Relaxed structures: P42/mnm SnO2(100) on I-42d CuInSe2(110)

6 cells of SnO2(100) on 2 of CuInSe2(110), with [01-2] along [1-10]; the film is strained by +4.4% and −0.4% in the plane and −2.2% along its normal. The learned potential PET-MAD placed the film on the substrate, for up to three pairs of terminations. DFT then relaxed up to 6 Å on each side of the interface, with the rest of the substrate held and the rest of the film rigid, and the same atoms of each slab alone.

The interface (22 Cu, 22 In, 96 O, 44 Se and 48 Sn atoms), relaxed in r2SCAN+rVV10:
232
Lattice="4.7131 6.689 0 -9.4933 6.689 0 0 0 53.76" pbc="T T F"
Se -6.941 7.616 6.631
Se 0.162 7.616 6.631
Se -2.388 4.078 6.798
Se -4.778 10.767 6.798
In -9.012 6.515 7.502
In -1.908 6.515 7.502
Cu -6.826 9.763 7.519
Cu 0.277 9.763 7.519
Cu -6.184 6.815 8.74
Cu 0.919 6.815 8.74
Se -5.91 4.343 8.843
Se 1.193 4.343 8.843
In -1.187 3.265 8.945
In -3.577 9.954 8.945
Se -3.761 7.378 9.075
Se 3.342 7.378 9.075
Se -7.209 7.451 10.844
Se -0.106 7.451 10.844
In -4.744 3.377 10.967
In 2.359 3.377 10.967
Cu -2.399 6.683 10.951
Cu 4.705 6.683 10.951
Se -2.302 4.273 11.101
Se -4.692 10.962 11.101
Se -1.115 0.937 12.892
Se -3.506 7.626 12.892
Cu -1.195 3.345 13.015
In -5.942 6.689 13.015
In 1.161 6.689 13.015
Cu -3.585 10.034 13.015
Se 1.099 4.08 13.139
Se -1.291 10.769 13.139
Se -2.453 4.08 14.937
Se -4.843 10.769 14.937
In 0 0 15.061
Cu -4.747 3.344 15.061
Cu 2.357 3.344 15.061
In -2.39 6.689 15.061
Se -7.057 7.626 15.184
Se 0.046 7.626 15.184
Se -5.862 4.282 16.983
Se 1.241 4.282 16.983
In -1.195 3.345 17.107
Cu -5.942 6.689 17.107
Cu 1.161 6.689 17.107
In -3.585 10.034 17.107
Se -3.648 7.424 17.23
Se 3.455 7.424 17.23
Se -7.199 7.424 19.029
Se -0.096 7.424 19.029
Cu 0 0 19.152
In -4.747 3.344 19.152
In 2.357 3.344 19.152
Cu -2.39 6.689 19.152
Se -2.31 4.282 19.276
Se -4.701 10.971 19.276
Se -1.115 0.937 21.074
Se -3.506 7.626 21.074
Cu -1.195 3.345 21.198
In -5.942 6.689 21.198
In 1.161 6.689 21.198
Cu -3.585 10.034 21.198
Se 1.099 4.08 21.322
Se -1.291 10.769 21.322
Se -4.922 10.85 23.005
Se -2.35 3.988 23.21
In -2.398 6.578 23.226
Cu -7.138 9.918 23.197
In -0.026 0.079 23.289
Cu -4.709 3.515 23.282
Se -0.033 7.744 23.294
Se -7.034 7.553 23.428
Se 1.334 4.467 24.964
In -3.526 9.965 24.969
Cu 1.127 6.902 25.194
Se -5.877 4.281 25.252
Se -3.741 7.429 25.308
In -1.005 3.473 25.529
Se 3.438 7.496 25.5
Cu -6.086 6.759 25.594
In 0.275 9.267 26.77
Cu -4.568 12.999 26.95
Se -2.816 4.684 26.972
Se -7.536 8.051 27.044
In 2.608 3.859 27.149
Cu -2.281 7.362 27.152
Se -0.051 6.731 27.295
Se -4.356 10.596 27.304
O 2.352 5.077 28.839
O -2.416 8.476 28.807
O -0.651 3.793 28.926
O 0.553 9.454 28.876
O -4.154 12.846 28.921
O -5.359 7.095 29.002
Sn -2.584 4.048 29.649
Sn -7.308 7.399 29.648
Sn 0.47 5.235 29.758
Sn -4.234 8.524 29.784
Sn 3.654 6.349 29.959
Sn -1.137 9.658 29.956
O -6.179 9.037 30.532
O 0.18 1.202 30.638
O -4.563 4.505 30.609
O -1.467 5.652 30.561
O 1.732 6.773 30.597
O -3.037 10.101 30.646
O -2.213 2.78 31.196
O -6.947 6.13 31.215
O 0.993 3.979 31.281
O -3.74 7.295 31.315
O -0.622 8.317 31.313
O -5.376 11.693 31.331
Sn -0.287 2.508 32.082
Sn -5.037 5.832 32.076
Sn 1.284 8.038 32.147
Sn -6.635 10.234 32.137
Sn -1.884 6.872 32.158
Sn -3.47 11.391 32.156
O -3.162 5.474 33.013
O 0.023 6.577 32.997
O 3.168 7.721 32.989
O -7.901 8.838 33.011
O -4.734 9.932 33.009
O -1.572 11.056 32.984
O -0.79 3.837 33.528
O -5.533 7.172 33.531
O 2.384 4.935 33.561
O -2.357 8.271 33.568
O 0.786 9.397 33.555
O -3.96 12.747 33.562
Sn -2.659 4.124 34.443
Sn 0.494 5.239 34.443
Sn 3.647 6.354 34.443
Sn -7.406 7.469 34.443
Sn -4.252 8.583 34.443
Sn -1.099 9.698 34.443
O 0.217 1.064 35.361
O -4.53 4.409 35.361
O -1.376 5.524 35.361
O 1.777 6.638 35.361
O -6.123 8.868 35.361
O -2.97 9.983 35.361
O -2.156 2.737 35.849
O 0.997 3.852 35.849
O -6.903 6.081 35.849
O -3.75 7.196 35.849
O -0.596 8.311 35.849
O -5.343 11.655 35.849
Sn -0.286 2.452 36.766
Sn -5.032 5.796 36.766
Sn -1.879 6.911 36.766
Sn 1.274 8.026 36.766
Sn -6.626 10.256 36.766
Sn -3.472 11.37 36.766
O -3.16 5.509 37.683
O -0.006 6.624 37.683
O 3.147 7.739 37.683
O -7.906 8.854 37.683
O -4.753 9.968 37.683
O -1.6 11.083 37.683
O -0.787 3.838 38.175
O 2.366 4.953 38.175
O -5.534 7.183 38.175
O -2.38 8.297 38.175
O 0.773 9.412 38.175
O -3.974 12.757 38.175
Sn -2.659 4.124 39.091
Sn 0.494 5.239 39.091
Sn 3.647 6.354 39.091
Sn -7.406 7.469 39.091
Sn -4.252 8.583 39.091
Sn -1.099 9.698 39.091
O 0.217 1.064 40.009
O -4.53 4.409 40.009
O -1.376 5.524 40.009
O 1.777 6.638 40.009
O -6.123 8.868 40.009
O -2.97 9.983 40.009
O -2.156 2.737 40.497
O 0.997 3.852 40.497
O -6.903 6.081 40.497
O -3.75 7.196 40.497
O -0.596 8.311 40.497
O -5.343 11.655 40.497
Sn -0.286 2.452 41.415
Sn -5.032 5.796 41.415
Sn -1.879 6.911 41.415
Sn 1.274 8.026 41.415
Sn -6.626 10.256 41.415
Sn -3.472 11.37 41.415
O -3.152 5.504 42.316
O 0.002 6.619 42.316
O 3.155 7.734 42.316
O -7.898 8.849 42.316
O -4.745 9.964 42.316
O -1.592 11.078 42.316
O -0.78 3.827 42.833
O 2.374 4.941 42.833
O -5.526 7.171 42.833
O -2.373 8.286 42.833
O 0.78 9.401 42.833
O -3.966 12.745 42.833
Sn -2.662 4.127 43.733
Sn 0.491 5.242 43.733
Sn 3.644 6.357 43.733
Sn -7.409 7.472 43.733
Sn -4.256 8.587 43.733
Sn -1.102 9.701 43.733
O 0.197 1.101 44.617
O -4.549 4.445 44.617
O -1.396 5.56 44.617
O 1.757 6.675 44.617
O -6.143 8.905 44.617
O -2.99 10.02 44.617
O -2.204 2.852 45.227
O 0.949 3.967 45.227
O -6.951 6.197 45.227
O -3.797 7.311 45.227
O -0.644 8.426 45.227
O -5.391 11.771 45.227
Sn -0.261 2.387 46.099
Sn -5.008 5.732 46.099
Sn -1.855 6.847 46.099
Sn 1.298 7.962 46.099
Sn -6.602 10.191 46.099
Sn -3.448 11.306 46.099
O -1.644 1.284 47.1
O 1.509 2.398 47.1
O -6.391 4.628 47.1
O -3.238 5.743 47.1
O -0.085 6.858 47.1
O -4.831 10.202 47.1

The strained slab of P42/mnm SnO2(100) alone (96 O and 48 Sn atoms), relaxed in r2SCAN+rVV10:
144
Lattice="4.7131 6.689 0 -9.4933 6.689 0 0 0 32" pbc="T T F"
O -4.002 2.936 6.84
O -0.849 4.051 6.84
O 2.304 5.167 6.839
O -8.748 6.281 6.84
O -5.595 7.396 6.84
O -2.442 8.511 6.84
Sn -2.623 4.049 7.838
Sn 0.53 5.164 7.838
Sn 3.683 6.279 7.838
Sn -7.37 7.394 7.838
Sn -4.216 8.509 7.838
Sn -1.063 9.623 7.838
O 0.179 1.173 8.706
O -4.568 4.518 8.706
O -1.415 5.633 8.706
O 1.738 6.748 8.705
O -6.162 8.977 8.706
O -3.008 10.092 8.706
O -2.167 2.769 9.317
O 0.986 3.884 9.316
O -6.913 6.114 9.316
O -3.76 7.229 9.317
O -0.607 8.343 9.316
O -5.353 11.688 9.316
Sn -0.277 2.447 10.203
Sn -5.024 5.792 10.203
Sn -1.871 6.907 10.203
Sn 1.283 8.022 10.203
Sn -6.617 10.252 10.203
Sn -3.464 11.366 10.203
O -3.143 5.494 11.101
O 0.011 6.608 11.1
O 3.164 7.724 11.101
O -7.888 8.838 11.101
O -4.736 9.953 11.1
O -1.583 11.068 11.1
O -0.771 3.827 11.612
O 2.382 4.942 11.612
O -5.518 7.171 11.612
O -2.365 8.286 11.612
O 0.789 9.401 11.612
O -3.958 12.745 11.612
Sn -2.651 4.117 12.516
Sn 0.502 5.232 12.516
Sn 3.656 6.347 12.516
Sn -7.397 7.462 12.516
Sn -4.244 8.577 12.516
Sn -1.091 9.692 12.516
O 0.225 1.058 13.434
O -4.521 4.402 13.434
O -1.368 5.517 13.434
O 1.785 6.632 13.434
O -6.115 8.861 13.434
O -2.962 9.976 13.434
O -2.148 2.73 13.922
O 1.005 3.845 13.922
O -6.895 6.075 13.922
O -3.741 7.189 13.922
O -0.588 8.304 13.922
O -5.335 11.649 13.922
Sn -0.277 2.445 14.839
Sn -5.024 5.79 14.839
Sn -1.871 6.904 14.839
Sn 1.282 8.019 14.839
Sn -6.617 10.249 14.839
Sn -3.464 11.364 14.839
O -3.151 5.502 15.756
O 0.002 6.617 15.756
O 3.155 7.732 15.756
O -7.898 8.847 15.756
O -4.745 9.962 15.756
O -1.592 11.076 15.756
O -0.779 3.831 16.248
O 2.374 4.946 16.248
O -5.525 7.176 16.248
O -2.372 8.291 16.248
O 0.781 9.405 16.248
O -3.966 12.75 16.248
Sn -2.651 4.117 17.164
Sn 0.502 5.232 17.164
Sn 3.656 6.347 17.164
Sn -7.397 7.462 17.164
Sn -4.244 8.577 17.164
Sn -1.091 9.692 17.164
O 0.225 1.058 18.082
O -4.521 4.402 18.082
O -1.368 5.517 18.082
O 1.785 6.632 18.082
O -6.115 8.861 18.082
O -2.962 9.976 18.082
O -2.148 2.73 18.57
O 1.005 3.845 18.57
O -6.895 6.075 18.57
O -3.741 7.189 18.57
O -0.588 8.304 18.57
O -5.335 11.649 18.57
Sn -0.277 2.445 19.488
Sn -5.024 5.79 19.488
Sn -1.871 6.904 19.488
Sn 1.282 8.019 19.488
Sn -6.617 10.249 19.488
Sn -3.464 11.364 19.488
O -3.143 5.497 20.389
O 0.01 6.612 20.389
O 3.163 7.727 20.389
O -7.89 8.842 20.389
O -4.737 9.957 20.389
O -1.584 11.072 20.389
O -0.772 3.82 20.906
O 2.382 4.935 20.906
O -5.518 7.164 20.906
O -2.365 8.279 20.906
O 0.788 9.394 20.906
O -3.958 12.739 20.906
Sn -2.654 4.12 21.806
Sn 0.499 5.235 21.806
Sn 3.652 6.35 21.806
Sn -7.401 7.465 21.806
Sn -4.247 8.58 21.806
Sn -1.094 9.695 21.806
O 0.205 1.094 22.69
O -4.541 4.439 22.69
O -1.388 5.554 22.69
O 1.765 6.668 22.69
O -6.135 8.898 22.69
O -2.982 10.013 22.69
O -2.196 2.845 23.3
O 0.957 3.96 23.3
O -6.943 6.19 23.3
O -3.789 7.305 23.3
O -0.636 8.419 23.3
O -5.383 11.764 23.3
Sn -0.253 2.381 24.172
Sn -5 5.725 24.172
Sn -1.847 6.84 24.172
Sn 1.306 7.955 24.172
Sn -6.593 10.185 24.172
Sn -3.44 11.3 24.172
O -1.636 1.277 25.173
O 1.517 2.392 25.173
O -6.383 4.621 25.173
O -3.229 5.736 25.173
O -0.076 6.851 25.173
O -4.823 10.195 25.173
